Relaxed structures: Pnnm Zr2Se(010) on F-43m BN(110)

1 cell of Zr2Se(010) on 5 of BN(110), with [001] along [001]; the film is strained by +0.8% and −0.2% in the plane and −0.1% along its normal. The learned potential PET-MAD placed the film on the substrate, for up to three pairs of terminations. DFT then relaxed up to 6 Å on each side of the interface, with the rest of the substrate held and the rest of the film rigid, and the same atoms of each slab alone.

The strained slab of Pnnm Zr2Se(010) alone (12 Se and 24 Zr atoms), relaxed in r2SCAN+rVV10:
36
Lattice="0 3.6106 0 -12.7653 0 0 0 0 28" pbc="T T F"
Se -0.578 1.097 6.57
Zr -5.164 1.099 6.718
Zr -2.559 2.903 7.21
Zr -9.102 1.097 7.559
Se -6.931 2.905 7.844
Zr -11.701 2.901 7.905
Se -3.736 1.097 8.884
Zr -0.969 1.096 9.453
Se -10.889 1.095 9.831
Zr -6.223 1.103 9.985
Zr -8.855 2.9 9.955
Zr -3.243 2.902 10.861
Zr -12.166 2.901 11.543
Zr -9.277 1.087 12.413
Se -4.572 1.104 12.453
Zr -6.651 2.921 12.462
Zr -1.731 1.08 12.942
Se -11.752 1.103 13.585
Zr -3.879 2.891 14.411
Se -8.705 2.888 14.472
Zr -6.709 1.093 15.096
Zr -0.327 2.901 15.197
Se -2.323 1.087 15.818
Zr -10.257 1.078 15.879
Se -5.375 2.895 16.674
Zr -8.118 2.889 17.327
Se -10.983 2.889 17.8
Zr -0.291 1.085 17.863
Zr -2.923 2.892 17.899
Zr -5.801 1.086 18.716
Zr -9.626 1.08 19.4
Zr -2.403 1.086 20.301
Zr -12.51 2.889 20.258
Se -4.522 2.892 20.399
Zr -7.428 2.891 20.616
Se -10.035 2.889 21.428

The interface (55 B, 55 N, 12 Se and 24 Zr atoms), relaxed in r2SCAN+rVV10:
146
Lattice="0 3.6106 0 -12.7653 0 0 0 0 43.2" pbc="T T F"
N -11.489 2.765 7.131
N -8.936 2.765 7.131
N -6.383 2.765 7.131
N -3.83 2.765 7.131
N -1.277 2.765 7.131
B -10.213 3.421 7.35
B -7.66 3.421 7.35
B -5.107 3.421 7.35
B -2.554 3.421 7.35
B -0.001 3.421 7.35
N -10.213 0.923 8.372
N -7.66 0.923 8.372
N -5.106 0.923 8.372
N -2.553 0.923 8.372
N 0 0.923 8.372
B -11.489 1.801 8.354
B -8.936 1.801 8.354
B -6.383 1.801 8.354
B -3.83 1.801 8.354
B -1.277 1.801 8.354
N -11.489 2.706 9.679
N -8.936 2.706 9.679
N -6.383 2.706 9.679
N -3.83 2.706 9.679
N -1.277 2.706 9.679
B -10.212 3.607 9.695
B -7.659 3.607 9.695
B -5.106 3.607 9.695
B -2.553 3.607 9.695
B 0 3.607 9.695
N -10.212 0.903 10.947
N -7.659 0.903 10.947
N -5.106 0.903 10.947
N -2.553 0.903 10.947
N 0 0.903 10.947
B -11.489 1.805 10.947
B -8.936 1.805 10.947
B -6.383 1.805 10.947
B -3.83 1.805 10.947
B -1.276 1.805 10.947
B -10.212 0 12.224
B -7.659 0 12.224
B -5.106 0 12.224
B -2.553 0 12.224
B 0 0 12.224
N -11.489 2.708 12.224
N -8.936 2.708 12.224
N -6.383 2.708 12.224
N -3.83 2.708 12.224
N -1.276 2.708 12.224
N -10.212 0.903 13.5
N -7.659 0.903 13.5
N -5.106 0.903 13.5
N -2.553 0.903 13.5
N 0 0.903 13.5
B -11.489 1.805 13.5
B -8.936 1.805 13.5
B -6.383 1.805 13.5
B -3.83 1.805 13.5
B -1.276 1.805 13.5
B -10.212 0 14.777
B -7.659 0 14.777
B -5.106 0 14.777
B -2.553 0 14.777
B 0 0 14.777
N -11.489 2.708 14.777
N -8.936 2.708 14.777
N -6.383 2.708 14.777
N -3.83 2.708 14.777
N -1.276 2.708 14.777
N -10.212 0.903 16.053
N -7.659 0.903 16.053
N -5.106 0.903 16.053
N -2.553 0.903 16.053
N 0 0.903 16.053
B -11.489 1.805 16.053
B -8.936 1.805 16.053
B -6.383 1.805 16.053
B -3.83 1.805 16.053
B -1.276 1.805 16.053
B -7.661 0.002 17.332
B -5.114 0.003 17.331
N -11.488 2.704 17.315
N -8.934 2.704 17.32
N -6.384 2.717 17.337
N -3.832 2.702 17.34
N -1.285 2.703 17.323
B -12.762 3.602 17.316
B -10.209 3.604 17.323
B -2.558 3.596 17.309
N -10.21 0.891 18.618
N -7.649 0.923 18.608
N -5.116 0.93 18.628
N -2.55 0.903 18.638
N -0.01 0.917 18.586
B -11.491 1.791 18.605
B -8.927 1.798 18.616
B -6.385 1.815 18.642
B -3.845 1.792 18.646
B -1.267 1.794 18.608
B -2.553 3.426 19.681
N -11.527 2.715 19.82
N -8.909 2.722 19.825
B -10.217 3.475 19.788
B -12.755 3.576 19.805
B -5.118 3.594 19.814
N -6.375 2.725 19.91
N -1.282 2.727 19.871
N -3.837 2.769 19.885
B -7.657 3.607 19.864
Zr -0.076 1.82 21.614
Zr -7.801 1.896 21.639
Se -10.29 0.92 21.727
Zr -4.811 2.68 21.989
Se -2.647 1.04 22.509
Zr -10.333 2.878 23.666
Zr -1.358 2.915 24.166
Zr -6.856 2.94 24.596
Zr -4.299 1.085 24.847
Se -8.856 1.089 25.121
Zr -11.88 1.077 25.51
Se -1.898 1.09 26.102
Zr -9.764 2.888 26.899
Se -4.935 2.896 26.955
Zr -6.931 1.079 27.576
Zr -0.552 2.882 27.687
Se -11.317 1.087 28.305
Zr -3.383 1.089 28.358
Se -8.268 2.877 29.192
Zr -5.521 2.896 29.832
Zr -0.604 1.056 30.316
Se -2.683 2.878 30.316
Zr -10.745 2.886 30.367
Zr -7.807 1.056 31.21
Zr -4.038 1.075 31.895
Zr -11.164 1.069 32.787
Zr -1.044 2.868 32.805
Se -9.12 2.872 32.937
Zr -6.276 2.872 33.307
Se -3.527 2.88 33.864
Zr -8.311 1.064 34.85
Se -0.305 1.067 34.964
Zr -10.968 2.868 35.125
Zr -4.759 1.072 35.486
Zr -2.111 2.873 36.018
Se -6.706 2.874 36.205

The strained slab of Pnnm Zr2Se(010) alone (12 Se and 24 Zr atoms), relaxed in r2SCAN+rVV10:
36
Lattice="0 3.6106 0 -12.7653 0 0 0 0 28" pbc="T T F"
Se -10.146 1.201 6.559
Zr -12.716 1.201 7.42
Se -2.84 1.201 7.533
Zr -7.643 1.201 7.716
Zr -5.005 3.006 7.676
Zr -10.489 3.006 8.585
Zr -1.649 3.005 9.268
Zr -4.521 1.203 10.102
Zr -7.138 3.005 10.126
Se -9.203 1.201 10.219
Zr -12.073 1.2 10.646
Se -2.056 1.198 11.3
Zr -9.931 3.006 12.123
Se -5.102 3.014 12.179
Zr -7.098 1.198 12.8
Zr -0.719 3.001 12.91
Se -11.485 1.205 13.528
Zr -3.55 1.208 13.581
Se -8.435 2.996 14.416
Zr -5.688 3.015 15.056
Zr -0.771 1.175 15.539
Se -2.85 2.997 15.54
Zr -10.912 3.005 15.591
Zr -7.974 1.175 16.433
Zr -4.205 1.194 17.119
Zr -11.332 1.187 18.011
Zr -1.211 2.987 18.029
Se -9.287 2.991 18.16
Zr -6.443 2.991 18.53
Se -3.694 2.998 19.088
Zr -8.478 1.182 20.074
Se -0.472 1.186 20.188
Zr -11.135 2.987 20.349
Zr -4.927 1.191 20.709
Zr -2.279 2.992 21.241
Se -6.873 2.993 21.428

The interface (55 B, 55 N, 12 Se and 24 Zr atoms), relaxed in r2SCAN+rVV10:
146
Lattice="0 3.6106 0 -12.7653 0 0 0 0 44.8" pbc="T T F"
N -11.489 2.765 6.935
N -8.936 2.765 6.935
N -6.383 2.765 6.935
N -3.83 2.765 6.935
N -1.277 2.765 6.935
B -10.213 3.421 7.154
B -7.66 3.421 7.154
B -5.107 3.421 7.154
B -2.554 3.421 7.154
B -0.001 3.421 7.154
N -10.213 0.923 8.176
N -7.66 0.923 8.176
N -5.106 0.923 8.176
N -2.553 0.923 8.176
N 0 0.923 8.176
B -11.489 1.801 8.158
B -8.936 1.801 8.158
B -6.383 1.801 8.158
B -3.83 1.801 8.158
B -1.277 1.801 8.158
N -11.489 2.706 9.483
N -8.936 2.706 9.483
N -6.383 2.706 9.483
N -3.83 2.706 9.483
N -1.277 2.706 9.483
B -10.212 3.607 9.499
B -7.659 3.607 9.499
B -5.106 3.607 9.499
B -2.553 3.607 9.499
B 0 3.607 9.499
N -10.212 0.903 10.751
N -7.659 0.903 10.751
N -5.106 0.903 10.751
N -2.553 0.903 10.751
N 0 0.903 10.751
B -11.489 1.805 10.751
B -8.936 1.805 10.751
B -6.383 1.805 10.751
B -3.83 1.805 10.751
B -1.276 1.805 10.751
B -10.212 0 12.028
B -7.659 0 12.028
B -5.106 0 12.028
B -2.553 0 12.028
B 0 0 12.028
N -11.489 2.708 12.028
N -8.936 2.708 12.028
N -6.383 2.708 12.028
N -3.83 2.708 12.028
N -1.276 2.708 12.028
N -10.212 0.903 13.304
N -7.659 0.903 13.304
N -5.106 0.903 13.304
N -2.553 0.903 13.304
N 0 0.903 13.304
B -11.489 1.805 13.304
B -8.936 1.805 13.304
B -6.383 1.805 13.304
B -3.83 1.805 13.304
B -1.276 1.805 13.304
B -10.212 0 14.581
B -7.659 0 14.581
B -5.106 0 14.581
B -2.553 0 14.581
B 0 0 14.581
N -11.489 2.708 14.581
N -8.936 2.708 14.581
N -6.383 2.708 14.581
N -3.83 2.708 14.581
N -1.276 2.708 14.581
N -10.212 0.903 15.857
N -7.659 0.903 15.857
N -5.106 0.903 15.857
N -2.553 0.903 15.857
N 0 0.903 15.857
B -11.489 1.805 15.857
B -8.936 1.805 15.857
B -6.383 1.805 15.857
B -3.83 1.805 15.857
B -1.276 1.805 15.857
B -7.662 0 17.136
N -11.487 2.696 17.14
N -8.941 2.708 17.145
N -6.387 2.706 17.123
N -3.83 2.708 17.107
N -1.268 2.708 17.133
B -12.762 3.598 17.12
B -10.212 3.599 17.128
B -5.11 3.605 17.117
B -2.55 3.61 17.12
N -7.665 0.928 18.424
N -5.109 0.902 18.402
N -2.546 0.933 18.384
B -6.394 1.796 18.417
B -3.823 1.798 18.384
B -1.287 1.806 18.437
N -10.204 0.904 18.462
N -0.004 0.903 18.451
B -11.487 1.776 18.473
B -8.922 1.804 18.468
B -12.761 3.409 19.491
B -10.212 3.413 19.513
B -2.559 0.019 19.598
N -6.405 2.729 19.62
N -3.81 2.726 19.564
B -5.103 3.49 19.559
B -7.658 3.59 19.632
N -11.491 2.745 19.708
N -1.291 2.746 19.7
N -8.92 2.754 19.738
Se -5.065 0.716 21.521
Zr -2.851 2.248 21.465
Zr -7.191 2.335 21.691
Se -1.623 0.433 23.07
Se -7.545 0.456 23.959
Zr -4.553 0.441 24.053
Zr -9.668 2.255 24.1
Zr -12.081 0.443 24.397
Zr -2.231 2.243 25.088
Zr -6.337 2.257 25.76
Zr -9.087 0.441 26.571
Zr -11.696 2.245 26.719
Se -0.988 0.439 26.765
Zr -3.868 0.434 27.176
Se -6.614 0.453 27.817
Zr -1.73 2.244 28.647
Se -9.666 2.236 28.703
Zr -11.662 0.441 29.324
Zr -5.283 2.249 29.434
Zr -8.114 0.432 30.105
Se -3.283 0.434 30.052
Se -0.234 2.254 30.94
Zr -10.252 2.235 31.579
Zr -5.33 0.437 32.087
Se -7.412 2.239 32.06
Zr -2.719 2.245 32.103
Zr -12.555 0.443 32.924
Zr -8.738 0.435 33.731
Zr -5.827 2.239 34.468
Se -1.172 2.245 34.547
Zr -3.284 0.439 34.568
Zr -11.036 2.244 34.951
Se -8.203 2.241 35.827
Zr -0.288 0.438 36.373
Zr -9.867 0.434 36.983
Se -11.688 2.241 37.856

The strained slab of Pnnm Zr2Se(010) alone (12 Se and 24 Zr atoms), relaxed in r2SCAN+rVV10:
36
Lattice="0 3.6106 0 -12.7653 0 0 0 0 30.24" pbc="T T F"
Se -5.274 0.515 6.664
Zr -3.412 2.319 7.477
Zr -6.673 2.321 8.122
Se -1.738 0.513 8.668
Zr -4.588 0.515 9.52
Zr -9.56 2.319 9.855
Se -7.461 0.516 9.995
Zr -12.133 0.513 10.06
Zr -2.263 2.318 10.771
Zr -6.118 2.324 11.577
Zr -9.031 0.511 12.372
Zr -11.663 2.318 12.421
Se -0.969 0.512 12.451
Zr -3.802 0.508 12.919
Se -6.548 0.527 13.56
Se -9.6 2.309 14.446
Zr -1.663 2.317 14.39
Zr -11.596 0.515 15.067
Zr -5.217 2.322 15.178
Zr -8.047 0.505 15.848
Se -3.217 0.507 15.796
Se -0.168 2.328 16.683
Zr -10.185 2.308 17.323
Zr -5.264 0.51 17.83
Se -7.346 2.312 17.803
Zr -2.652 2.318 17.846
Zr -12.488 0.516 18.667
Zr -8.671 0.508 19.474
Zr -5.76 2.312 20.211
Zr -3.217 0.513 20.312
Se -1.106 2.318 20.29
Zr -10.97 2.317 20.694
Se -8.136 2.314 21.57
Zr -0.222 0.511 22.116
Zr -9.8 0.508 22.726
Se -11.621 2.314 23.599
